Relaxed structures from a DFT study of an O vacancy near the interface of monoclinic HfO2(001) on amorphous SiO2

They can include metastable forms and reference structures, such as a clean host or a free molecule. Learned potentials proposed many of the starting structures, and made any amorphous part.

A reaction's end (HHf50O177Si39, charge +1), relaxed in r2SCAN:
267
Lattice="11.4649 0 0 0.1224 11.5557 0 0 0 26.6217" pbc="T T T"
O 0.526 4.09 0.049
O 10.474 1.849 0.102
O 2.875 8.653 0.084
O 7.935 8.853 0.121
O 3.432 11.33 0.084
O 1.169 6.742 0.21
O 6.13 4.165 0.298
O 2.77 2.305 0.51
O 9.64 5.302 0.541
O 0.581 9.316 0.507
O 7.44 0.258 0.639
O 5.468 7.022 0.739
Hf 5.666 11.411 0.674
Hf 3.556 6.794 0.927
Hf 9.991 9.027 0.973
Hf 0.767 2.245 1.212
Hf 7.745 4.5 1.222
Hf 9.117 0.793 1.399
Hf 4.699 3.198 1.368
Hf 2.393 10.112 1.535
Hf 0.126 5.593 1.578
Hf 6.82 8.005 1.674
O 1.174 0.324 1.771
O 8.284 2.696 1.805
O 3.608 4.921 1.763
O 5.847 9.738 1.896
O 10.619 7.363 2.012
O 5.464 1.47 2.366
O 10.117 10.697 2.405
O 0.902 3.784 2.543
O 7.737 6.167 2.47
O 3.279 8.369 2.559
O 10.799 1.76 2.737
O 8.605 8.672 2.743
O 6.281 4.048 2.818
O 1.662 6.28 2.832
O 3.849 10.982 2.77
O 3.528 2.865 3.224
O 10.316 5.128 3.244
O 8.137 0.567 3.309
O 1.237 9.749 3.267
O 5.864 7.578 3.487
Hf 0.204 0.016 3.649
Hf 7.129 2.302 3.671
Hf 2.612 4.626 3.693
Hf 9.492 6.975 3.712
Hf 4.819 9.361 3.735
Hf 3.966 1.068 4.023
Hf 6.306 5.689 4.132
Hf 1.764 7.95 4.106
Hf 8.664 10.305 4.104
Hf 10.849 3.358 4.151
O 1.931 0.797 4.404
O 8.832 3.058 4.5
O 4.317 5.403 4.516
O 6.647 10.021 4.47
O 11.221 7.577 4.56
O 5.87 1.317 5.04
O 10.545 10.56 5.049
O 1.294 3.64 5.101
O 8.154 5.954 5.155
O 3.635 8.242 5.156
O 11.141 1.476 5.337
O 4.362 10.733 5.342
O 6.571 3.824 5.392
O 2.019 6.078 5.421
O 8.958 8.393 5.403
O 3.593 2.065 5.897
O 1.373 8.981 5.915
O 10.472 4.387 5.963
O 8.271 11.227 5.982
O 5.899 6.826 6.065
H 5.857 7.869 6.246
Hf 1.59 1.737 6.284
Hf 8.462 4.039 6.348
Hf 10.882 8.627 6.342
Hf 6.265 10.959 6.288
Hf 3.812 6.335 6.399
Hf 9.909 0.411 6.716
Hf 5.314 2.752 6.721
Hf 3.114 9.649 6.743
Hf 0.74 5.044 6.798
Hf 7.849 7.337 6.854
O 2.164 11.446 7.041
O 8.95 2.22 7.109
O 4.394 4.564 7.151
O 11.306 6.856 7.243
O 6.209 1.047 7.652
O 1.651 3.346 7.71
O 10.888 10.267 7.65
O 8.602 5.624 7.796
O 3.987 7.93 7.77
O 0.105 1.28 7.943
O 4.876 10.472 7.902
O 7.017 3.625 7.998
O 2.422 5.902 8.044
O 9.355 8.188 8.04
O 8.865 0.101 8.539
O 4.277 2.427 8.536
O 2.02 9.295 8.508
O 11.16 4.699 8.638
O 6.716 7.038 8.674
Hf 7.918 1.874 8.909
Hf 5.668 8.764 8.948
Hf 1.101 11.111 8.881
Hf 3.327 4.202 8.99
Hf 10.255 6.501 9.107
Hf 4.721 0.586 9.283
Hf 0.171 2.879 9.384
Hf 9.397 9.843 9.362
Hf 7.109 5.195 9.465
Hf 2.502 7.553 9.476
O 7.385 9.571 9.631
O 2.726 0.237 9.658
O 9.643 2.446 9.861
O 5.102 4.882 9.864
O 0.545 7.085 9.938
O 6.604 0.832 10.247
O 11.28 10.124 10.208
O 2.038 3.164 10.304
O 8.98 5.384 10.43
O 4.446 7.714 10.388
O 0.473 0.984 10.54
O 7.344 3.287 10.543
O 5.134 10.226 10.503
O 2.84 5.591 10.644
O 9.704 7.921 10.721
O 4.332 1.605 11.06
O 2.128 8.83 11.113
O 8.975 10.929 11.133
O 11.265 3.848 11.27
Hf 2.327 1.197 11.531
O 6.721 6.082 11.519
Hf 9.228 3.609 11.613
Hf 7.055 10.457 11.579
Hf 4.713 5.897 11.654
Hf 0.126 8.243 11.728
Hf 6.14 2.183 11.803
Hf 10.763 11.524 11.838
Hf 3.876 9.456 11.913
Hf 1.564 4.578 12.052
O 7.492 8.725 12.285
Hf 8.421 7.012 12.373
O 3.045 11.133 12.351
O 5.011 3.836 12.496
O 1.475 6.869 12.581
O 10.997 9.823 12.715
O 9.646 1.643 12.791
O 2.549 2.87 12.848
O 7.223 0.649 12.869
O 4.023 7.689 13.002
O 0.715 0.647 13.13
O 7.615 3.053 13.057
O 9.358 4.92 13.11
O 5.478 10.489 13.082
O 10.492 7.053 13.159
O 3.292 5.378 13.287
O 4.786 1.569 13.603
Si 4.004 3.074 13.556
Si 2.726 6.875 13.606
Si 8.258 1.683 13.654
O 0.483 4.769 13.667
Si 10.595 5.575 13.953
Si 5.047 0.021 14.249
O 8.085 6.954 14.343
O 1.61 9.819 14.258
Si 0.857 11.294 14.464
O 10.808 11.048 15.043
O 3.882 3.49 15.065
O 2.305 7.403 15.078
O 3.948 10.988 15.085
O 8.218 1.655 15.274
O 6.156 0.232 15.388
Si 1.6 8.797 15.537
O 8.949 9.154 15.514
O 10.418 5.401 15.551
O 1.56 0.423 15.696
Si 8.234 7.697 15.755
O 11.507 8.645 15.918
Si 10.347 9.796 15.985
Si 6.901 1.376 16.241
Si 2.919 11.114 16.313
O 6.011 2.734 16.415
O 6.77 7.865 16.395
Si 4.616 3.578 16.491
O 2.421 9.601 16.693
O 4.788 5.158 16.759
O 9.056 6.95 16.966
Si 10.269 5.891 17.087
O 3.552 2.971 17.531
O 10.233 10.342 17.483
O 3.443 0.32 17.567
O 0.176 6.598 17.574
O 4.581 7.71 17.645
O 7.208 0.782 17.709
Si 6.09 8.32 17.774
Si 4.217 6.146 17.919
O 6.322 9.908 17.859
O 2.638 5.983 18.113
O 10.015 4.731 18.233
Si 3.095 1.687 18.381
O 1.517 1.696 18.692
Si 7.037 11.077 18.72
Si 1.229 6.379 18.776
Si 10.074 10.586 19.059
O 5 5.658 19.246
O 6.671 7.697 19.171
O 10.749 0.376 19.447
O 8.477 10.679 19.369
O 1.383 7.728 19.636
O 3.989 1.726 19.707
Si 10.723 4.4 19.691
O 0.67 5.195 19.724
Si 0.392 1.476 19.844
O 10.772 9.375 19.885
O 5.954 11.371 19.881
O 11.027 2.846 19.967
Si 6.162 6.437 20.048
O 7.406 5.465 20.333
Si 0.749 8.929 20.484
O 1.829 10.148 20.457
Si 4.832 0.78 20.7
O 9.818 4.87 20.953
O 1.189 1.024 21.207
O 5.858 1.707 21.523
O 5.479 6.827 21.479
O 3.686 0.001 21.579
Si 8.345 5.018 21.569
Si 2.2 11.258 21.594
O 5.23 4.193 21.976
O 0.55 8.495 22.041
O 7.761 3.598 22.159
Si 6.259 3.003 22.372
Si 5.037 5.699 22.552
O 8.303 6.184 22.723
O 1.706 10.626 23.031
O 3.541 5.823 23.091
Si 0.743 9.341 23.402
O 6.06 2.49 23.909
O 5.989 5.822 23.859
Si 7.381 6.592 24.007
O 10.772 9.809 23.965
O 10.112 0.703 24.328
O 7.106 8.157 24.274
O 11.224 2.991 24.411
O 1.694 4.695 24.355
Si 3.211 5.178 24.546
O 8.269 10.412 24.505
O 3.521 1.434 24.58
O 1.331 8.402 24.587
O 10.691 5.505 24.761
Si 9.799 10.766 24.802
Si 4.8 2.434 24.893
O 4.12 3.889 24.947
Si 0.32 4.366 25.057
Si 11.074 1.619 25.199
O 8.12 6.016 25.345
Si 7.265 9.411 25.298
O 1.11 1.082 25.675
O 3.444 6.228 25.698
O 5.931 10.196 25.726
Si 9.67 6.214 25.785
Si 2.747 1.101 25.967
O 10.126 7.724 26.014
Si 1.375 8.221 26.183
O 5.204 1.827 26.368
O 9.962 10.776 26.427

A reaction's end (HHf50O177Si39, charge +1), relaxed in r2SCAN:
267
Lattice="11.4649 0 0 0.1224 11.5557 0 0 0 26.6217" pbc="T T T"
O 10.479 1.835 0.11
O 0.528 4.079 0.05
O 2.874 8.644 0.089
O 7.934 8.836 0.12
O 3.437 11.321 0.093
O 1.17 6.734 0.206
O 6.142 4.162 0.308
O 2.774 2.295 0.517
O 9.638 5.293 0.531
O 0.582 9.309 0.514
O 7.442 0.249 0.639
O 5.456 7.022 0.741
Hf 5.668 11.401 0.688
Hf 3.547 6.781 0.929
Hf 9.99 9.013 0.976
Hf 0.772 2.232 1.218
Hf 7.753 4.487 1.239
Hf 9.118 0.78 1.407
Hf 4.713 3.191 1.38
Hf 2.397 10.098 1.545
Hf 0.125 5.581 1.574
Hf 6.819 7.987 1.676
O 1.179 0.31 1.782
O 8.296 2.68 1.818
O 3.604 4.905 1.757
O 5.862 9.731 1.914
O 10.624 7.351 2.01
O 5.464 1.451 2.37
O 10.124 10.686 2.417
O 0.904 3.772 2.544
O 7.743 6.165 2.462
O 3.279 8.351 2.567
O 10.805 1.746 2.747
O 8.607 8.667 2.738
O 6.291 4.027 2.829
O 1.658 6.27 2.829
O 3.853 10.962 2.779
O 3.53 2.851 3.23
O 10.316 5.11 3.232
O 8.13 0.547 3.31
O 1.238 9.732 3.279
O 5.871 7.565 3.495
Hf 0.204 -0.001 3.654
Hf 7.136 2.293 3.684
Hf 2.612 4.616 3.689
Hf 9.481 6.958 3.707
Hf 4.824 9.335 3.744
Hf 3.97 1.054 4.022
Hf 1.76 7.927 4.117
Hf 8.664 10.291 4.109
Hf 10.849 3.351 4.151
Hf 6.317 5.685 4.173
O 1.931 0.784 4.412
O 8.846 3.038 4.515
O 4.317 5.383 4.488
O 6.652 9.981 4.503
O 11.211 7.555 4.574
O 5.86 1.31 5.038
O 1.301 3.626 5.104
O 8.212 5.917 5.115
O 10.541 10.541 5.07
O 3.629 8.23 5.158
O 11.139 1.458 5.346
O 4.362 10.711 5.347
O 6.592 3.778 5.395
O 2.05 6.067 5.419
O 8.926 8.386 5.396
O 3.594 2.041 5.909
O 1.354 8.972 5.926
O 10.491 4.385 5.968
O 8.27 11.256 5.975
O 5.956 6.604 6.082
Hf 1.59 1.738 6.275
Hf 8.47 4.068 6.343
Hf 10.842 8.609 6.333
Hf 6.264 10.928 6.292
Hf 3.918 6.333 6.365
Hf 9.902 0.411 6.719
Hf 5.322 2.733 6.712
Hf 3.095 9.64 6.722
Hf 0.77 5.051 6.782
Hf 7.681 7.379 6.805
O 2.164 11.444 7.044
O 8.971 2.229 7.131
O 4.362 4.517 7.137
O 11.318 6.852 7.242
O 6.227 1.027 7.674
O 1.654 3.349 7.717
O 10.905 10.264 7.68
O 8.556 5.667 7.791
O 4 7.942 7.77
O 4.846 10.49 7.912
O 0.111 1.282 7.953
O 7.022 3.628 8.002
O 2.446 5.912 8.047
O 9.359 8.206 8.028
O 4.287 2.421 8.546
O 2.036 9.296 8.52
O 8.848 0.071 8.556
O 11.149 4.7 8.631
O 6.73 7.11 8.745
Hf 7.935 1.894 8.901
Hf 5.569 8.748 8.902
Hf 1.137 11.128 8.873
Hf 3.322 4.201 8.976
H 7.395 10.627 9.007
Hf 10.235 6.501 9.057
Hf 4.718 0.602 9.286
Hf 0.176 2.886 9.379
Hf 7.103 5.213 9.447
Hf 9.558 9.795 9.361
Hf 2.476 7.534 9.47
O 7.389 9.778 9.491
O 2.741 0.239 9.674
O 5.096 4.902 9.844
O 9.647 2.443 9.876
O 0.525 7.096 9.939
O 11.35 10.126 10.234
O 6.621 0.82 10.262
O 2.037 3.154 10.31
O 8.971 5.416 10.438
O 4.416 7.696 10.394
O 7.344 3.297 10.538
O 5.178 10.199 10.51
O 0.477 0.986 10.55
O 2.826 5.579 10.649
O 9.702 7.973 10.684
O 4.346 1.603 11.074
O 2.137 8.82 11.132
O 8.998 10.898 11.133
O 11.26 3.861 11.266
Hf 2.332 1.192 11.544
O 6.712 6.05 11.526
Hf 9.229 3.625 11.606
Hf 4.704 5.897 11.648
Hf 7.056 10.513 11.623
Hf 0.145 8.247 11.735
Hf 6.148 2.203 11.807
Hf 3.89 9.438 11.912
Hf 10.767 11.538 11.855
Hf 1.565 4.57 12.052
O 7.422 8.693 12.088
Hf 8.412 7.006 12.318
O 3.072 11.125 12.35
O 5.008 3.834 12.498
O 1.476 6.871 12.598
O 11.003 9.828 12.72
O 9.656 1.654 12.809
O 7.242 0.661 12.889
O 2.549 2.866 12.855
O 4.031 7.685 13.014
O 0.735 0.65 13.135
O 7.62 3.064 13.06
O 9.338 4.936 13.107
O 10.482 7.053 13.121
O 5.502 10.492 13.107
O 3.289 5.375 13.292
O 4.79 1.57 13.613
Si 4.003 3.073 13.562
Si 2.731 6.873 13.617
Si 8.271 1.705 13.672
O 0.469 4.767 13.658
Si 10.588 5.585 13.935
Si 5.049 0.028 14.268
O 8.059 7.031 14.282
O 1.619 9.827 14.264
Si 0.871 11.302 14.473
O 10.819 11.068 15.048
O 3.88 3.488 15.07
O 2.308 7.409 15.086
O 3.957 10.98 15.101
O 8.22 1.678 15.291
O 6.162 0.247 15.4
O 10.411 5.427 15.532
Si 1.6 8.803 15.541
O 8.946 9.187 15.489
O 1.575 0.434 15.701
Si 8.218 7.733 15.718
O 11.501 8.655 15.904
Si 10.346 9.811 15.979
Si 6.901 1.392 16.256
Si 2.924 11.117 16.327
O 6.009 2.749 16.426
O 6.758 7.896 16.366
Si 4.611 3.587 16.498
O 2.411 9.608 16.704
O 4.776 5.17 16.751
O 9.036 6.971 16.923
Si 10.252 5.915 17.068
O 3.547 2.98 17.536
O 10.221 10.338 17.482
O 3.452 0.327 17.575
O 0.151 6.628 17.568
O 4.574 7.721 17.628
O 7.204 0.793 17.722
Si 6.086 8.326 17.76
Si 4.199 6.162 17.906
O 6.321 9.913 17.861
O 2.617 6.007 18.085
O 9.996 4.751 18.208
Si 3.094 1.694 18.388
O 1.515 1.694 18.687
Si 7.03 11.083 18.728
Si 1.212 6.396 18.762
O 6.665 7.685 19.148
Si 10.066 10.589 19.06
O 4.971 5.669 19.238
O 10.743 0.379 19.437
O 8.47 10.684 19.373
O 1.374 7.736 19.632
O 3.987 1.738 19.714
Si 10.708 4.409 19.665
O 0.656 5.202 19.698
Si 0.383 1.482 19.835
O 11.014 2.853 19.933
O 10.763 9.378 19.887
O 5.94 11.373 19.883
Si 6.145 6.433 20.036
O 7.384 5.452 20.313
Si 0.742 8.934 20.487
O 1.817 10.158 20.456
Si 4.824 0.785 20.706
O 9.802 4.874 20.927
O 1.174 1.034 21.202
O 5.855 1.704 21.529
O 5.47 6.824 21.469
O 3.671 0.009 21.579
Si 8.332 5.018 21.551
Si 2.185 11.268 21.594
O 5.228 4.19 21.974
O 0.548 8.497 22.042
O 7.758 3.599 22.151
Si 6.258 3.003 22.376
Si 5.033 5.697 22.549
O 8.293 6.193 22.694
O 1.69 10.634 23.03
O 3.539 5.817 23.091
Si 0.736 9.342 23.406
O 5.992 5.826 23.849
O 6.065 2.487 23.912
Si 7.384 6.597 23.992
O 10.761 9.799 23.965
O 10.115 0.693 24.336
O 7.105 8.16 24.265
O 11.222 2.98 24.416
O 1.702 4.671 24.355
Si 3.214 5.168 24.547
O 8.263 10.412 24.514
O 3.528 1.427 24.589
O 1.332 8.409 24.589
O 10.704 5.5 24.758
Si 9.794 10.759 24.81
Si 4.808 2.429 24.901
O 4.132 3.885 24.947
Si 0.325 4.353 25.059
Si 11.078 1.608 25.207
O 8.132 6.016 25.317
Si 7.261 9.404 25.303
O 1.116 1.073 25.679
O 3.442 6.222 25.696
O 5.928 10.184 25.737
Si 9.676 6.208 25.777
Si 2.753 1.092 25.975
O 10.132 7.718 26.013
Si 1.374 8.216 26.186
O 5.212 1.823 26.376
O 9.963 10.764 26.434

A reaction's end (HHf50O177Si39, charge +1), relaxed in r2SCAN:
267
Lattice="11.4649 0 0 0.1224 11.5557 0 0 0 26.6217" pbc="T T T"
O 0.527 4.079 0.048
O 10.472 1.837 0.107
O 2.875 8.649 0.081
O 7.941 8.845 0.122
O 3.434 11.323 0.088
O 1.173 6.735 0.209
O 6.143 4.169 0.307
O 2.773 2.297 0.519
O 9.642 5.292 0.537
O 0.582 9.309 0.507
O 7.438 0.261 0.634
O 5.471 7.042 0.709
Hf 5.666 11.406 0.69
Hf 3.565 6.793 0.917
Hf 9.993 9.016 0.973
Hf 0.769 2.233 1.213
Hf 7.755 4.492 1.237
Hf 9.116 0.777 1.403
Hf 4.71 3.202 1.378
Hf 2.392 10.1 1.537
Hf 0.133 5.581 1.574
Hf 6.825 7.991 1.673
O 1.174 0.312 1.776
O 8.29 2.68 1.824
O 3.614 4.924 1.76
O 5.886 9.745 1.927
O 10.627 7.352 2.007
O 5.465 1.463 2.378
O 10.12 10.688 2.411
O 0.91 3.772 2.542
O 7.744 6.167 2.465
O 3.279 8.358 2.56
O 10.802 1.748 2.741
O 8.61 8.665 2.74
O 6.292 4.033 2.826
O 1.652 6.272 2.841
O 3.858 10.97 2.759
O 3.533 2.864 3.225
O 10.321 5.11 3.234
O 8.115 0.535 3.309
O 1.241 9.74 3.276
O 5.851 7.561 3.468
Hf 0.2 0.002 3.65
Hf 7.142 2.298 3.671
Hf 2.616 4.63 3.697
Hf 9.498 6.961 3.703
Hf 4.823 9.345 3.736
Hf 3.951 1.061 4.01
Hf 10.864 3.351 4.149
Hf 1.764 7.935 4.121
Hf 8.656 10.282 4.111
Hf 6.31 5.695 4.165
O 1.931 0.796 4.401
O 8.855 3.028 4.503
O 4.324 5.381 4.5
O 6.644 9.947 4.546
O 11.218 7.566 4.569
O 5.872 1.272 5.048
O 1.31 3.638 5.102
O 8.218 5.908 5.124
O 10.529 10.544 5.052
O 3.642 8.248 5.157
O 11.15 1.459 5.341
O 4.348 10.737 5.329
O 6.594 3.764 5.384
O 2.063 6.083 5.427
O 8.93 8.369 5.396
O 3.605 2.054 5.898
O 1.363 8.975 5.926
O 10.497 4.373 5.967
O 5.965 6.658 6.048
O 8.263 11.239 5.982
Hf 6.244 11.066 6.247
Hf 1.594 1.74 6.284
Hf 8.483 4.024 6.339
Hf 10.848 8.616 6.346
Hf 3.924 6.365 6.38
Hf 9.911 0.405 6.719
Hf 5.307 2.777 6.732
Hf 3.102 9.648 6.734
Hf 0.773 5.061 6.79
Hf 7.749 7.267 6.785
O 2.171 11.451 7.045
O 8.962 2.214 7.121
H 6.749 9.063 7.116
O 4.387 4.556 7.16
O 11.312 6.858 7.241
O 6.212 1.079 7.662
O 1.66 3.356 7.711
O 10.893 10.266 7.651
O 8.588 5.64 7.762
O 4.032 7.964 7.764
O 0.11 1.285 7.943
O 4.918 10.469 7.88
O 7.029 3.634 8.001
O 2.451 5.927 8.049
O 9.331 8.192 8.025
O 8.857 0.092 8.539
O 4.275 2.435 8.548
O 2.034 9.299 8.512
O 11.163 4.711 8.631
O 6.689 7.051 8.658
Hf 7.923 1.874 8.913
Hf 1.099 11.114 8.881
Hf 3.321 4.217 8.992
Hf 5.64 8.77 8.99
Hf 10.241 6.515 9.082
Hf 4.716 0.597 9.285
Hf 0.169 2.893 9.377
Hf 9.395 9.827 9.359
Hf 7.1 5.202 9.454
Hf 2.492 7.553 9.471
O 7.378 9.569 9.641
O 2.729 0.235 9.659
O 9.645 2.446 9.864
O 5.099 4.891 9.87
O 0.537 7.1 9.928
O 6.599 0.833 10.249
O 11.279 10.125 10.206
O 2.032 3.173 10.306
O 8.97 5.382 10.402
O 4.448 7.73 10.397
O 0.474 0.986 10.537
O 7.338 3.292 10.54
O 5.124 10.225 10.508
O 2.841 5.602 10.654
O 9.697 7.925 10.718
O 4.33 1.607 11.062
O 2.124 8.83 11.122
O 8.973 10.931 11.133
O 11.259 3.858 11.265
Hf 2.322 1.203 11.53
O 6.719 6.094 11.518
Hf 9.223 3.618 11.605
Hf 7.058 10.464 11.583
Hf 4.713 5.892 11.666
Hf 0.122 8.246 11.726
Hf 6.139 2.187 11.805
Hf 10.76 11.528 11.832
Hf 3.865 9.46 11.926
Hf 1.557 4.583 12.054
O 7.491 8.734 12.296
Hf 8.416 7.021 12.376
O 3.041 11.14 12.354
O 5.008 3.842 12.502
O 1.469 6.866 12.583
O 10.996 9.828 12.712
O 9.644 1.651 12.787
O 2.545 2.874 12.847
O 7.222 0.657 12.87
O 4.018 7.686 13.005
O 0.711 0.651 13.128
O 7.614 3.061 13.055
O 9.351 4.935 13.097
O 5.476 10.497 13.081
O 10.488 7.063 13.163
O 3.285 5.376 13.297
O 4.784 1.575 13.602
Si 3.997 3.078 13.56
Si 2.719 6.873 13.61
Si 8.259 1.692 13.653
O 0.471 4.77 13.666
Si 10.586 5.582 13.95
Si 5.045 0.027 14.249
O 8.081 6.958 14.345
O 1.606 9.822 14.256
Si 0.853 11.298 14.461
O 10.805 11.053 15.042
O 3.869 3.48 15.071
O 2.298 7.408 15.079
O 3.946 10.989 15.083
O 8.215 1.663 15.274
O 6.154 0.238 15.388
O 10.403 5.401 15.547
Si 1.596 8.803 15.538
O 8.946 9.159 15.513
O 1.559 0.429 15.691
Si 8.231 7.702 15.757
O 11.504 8.653 15.922
Si 10.342 9.803 15.985
Si 6.898 1.382 16.241
Si 2.918 11.121 16.311
O 6.007 2.74 16.414
O 6.768 7.869 16.396
Si 4.611 3.581 16.494
O 4.78 5.165 16.748
O 2.419 9.609 16.692
O 9.056 6.957 16.967
Si 10.265 5.892 17.084
O 3.553 2.981 17.544
O 10.226 10.351 17.482
O 3.447 0.331 17.559
O 0.176 6.594 17.564
O 4.577 7.714 17.644
O 7.203 0.786 17.709
Si 6.087 8.322 17.776
Si 4.214 6.149 17.914
O 6.32 9.91 17.86
O 2.635 5.987 18.111
O 10.01 4.734 18.231
Si 3.094 1.691 18.384
O 1.516 1.691 18.691
Si 7.033 11.081 18.721
Si 1.225 6.382 18.771
Si 10.069 10.591 19.06
O 5.001 5.654 19.236
O 6.667 7.696 19.171
O 8.472 10.685 19.371
O 10.745 0.378 19.45
O 1.375 7.732 19.628
O 3.985 1.725 19.713
Si 10.72 4.402 19.688
O 0.665 5.2 19.721
Si 0.391 1.477 19.844
O 10.765 9.376 19.883
O 5.947 11.373 19.88
O 11.027 2.849 19.96
Si 6.158 6.433 20.045
O 7.401 5.46 20.329
Si 0.743 8.93 20.483
O 1.821 10.15 20.457
Si 4.827 0.778 20.705
O 9.813 4.868 20.951
O 1.186 1.026 21.208
O 5.854 1.7 21.533
O 5.47 6.82 21.474
Si 8.341 5.016 21.566
Si 2.194 11.258 21.595
O 3.803 11.553 21.582
O 5.23 4.186 21.977
O 0.545 8.493 22.038
O 7.76 3.595 22.158
Si 6.259 2.998 22.377
Si 5.034 5.693 22.551
O 8.298 6.186 22.716
O 1.696 10.625 23.031
O 3.538 5.81 23.089
Si 0.736 9.336 23.402
O 6.064 2.488 23.916
O 5.987 5.823 23.857
Si 7.38 6.592 24.005
O 10.763 9.797 23.966
O 10.115 0.692 24.331
O 7.103 8.156 24.275
O 11.215 2.983 24.414
O 1.699 4.669 24.355
Si 3.211 5.167 24.545
O 8.262 10.411 24.512
O 3.527 1.431 24.589
O 1.328 8.399 24.585
O 10.699 5.5 24.76
Si 9.794 10.758 24.806
Si 4.807 2.431 24.903
O 4.129 3.887 24.956
Si 0.321 4.354 25.057
Si 11.073 1.61 25.204
O 8.125 6.014 25.336
Si 7.262 9.406 25.305
O 1.113 1.081 25.681
O 3.437 6.226 25.69
O 5.928 10.184 25.745
Si 9.674 6.206 25.782
Si 2.75 1.097 25.974
O 10.131 7.716 26.014
Si 1.375 8.214 26.181
O 5.21 1.828 26.38
O 9.961 10.768 26.43
